Relaxed structures from a DFT study of the Al-rich antiphase boundary on (1 1 1) with displacement vector 1/2[1 0 0] in fluorite PtAl2

They can include metastable forms and reference structures, such as a clean host or a free molecule. Learned potentials proposed many of the starting structures, and made any amorphous part.

The faulted cell (Al28Pt13), relaxed in r2SCAN:
{"group": "P-1", "cell": {"a": 4.176, "b": 4.176, "c": 47.574, "alpha": 87.49, "beta": 89.99, "gamma": 60.0}, "sites": [["Al", "2i", 0.0173, 0.9655, 0.0537], ["Al", "2i", 0.0531, 0.8931, 0.1621], ["Al", "2i", 0.0893, 0.8214, 0.2681], ["Al", "2i", 0.1259, 0.7496, 0.374], ["Al", "2i", 0.1612, 0.6777, 0.4821], ["Al", "2i", 0.1956, 0.6077, 0.5898], ["Al", "2i", 0.2309, 0.5368, 0.6962], ["Al", "2i", 0.2685, 0.4637, 0.803], ["Al", "2i", 0.3042, 0.3917, 0.9105], ["Al", "2i", 0.3392, 0.3214, 0.018], ["Al", "2i", 0.3745, 0.2507, 0.1258], ["Al", "2i", 0.4099, 0.1794, 0.2322], ["Al", "2i", 0.4474, 0.1065, 0.339], ["Al", "2i", 0.4828, 0.0348, 0.4465], ["Pt", "1a", 0, 0, 0], ["Pt", "2i", 0.0711, 0.8569, 0.216], ["Pt", "2i", 0.1078, 0.7856, 0.3202], ["Pt", "2i", 0.1781, 0.6437, 0.5359], ["Pt", "2i", 0.2865, 0.4275, 0.8567], ["Pt", "2i", 0.3566, 0.2869, 0.0719], ["Pt", "2i", 0.4654, 0.0705, 0.3928]]}
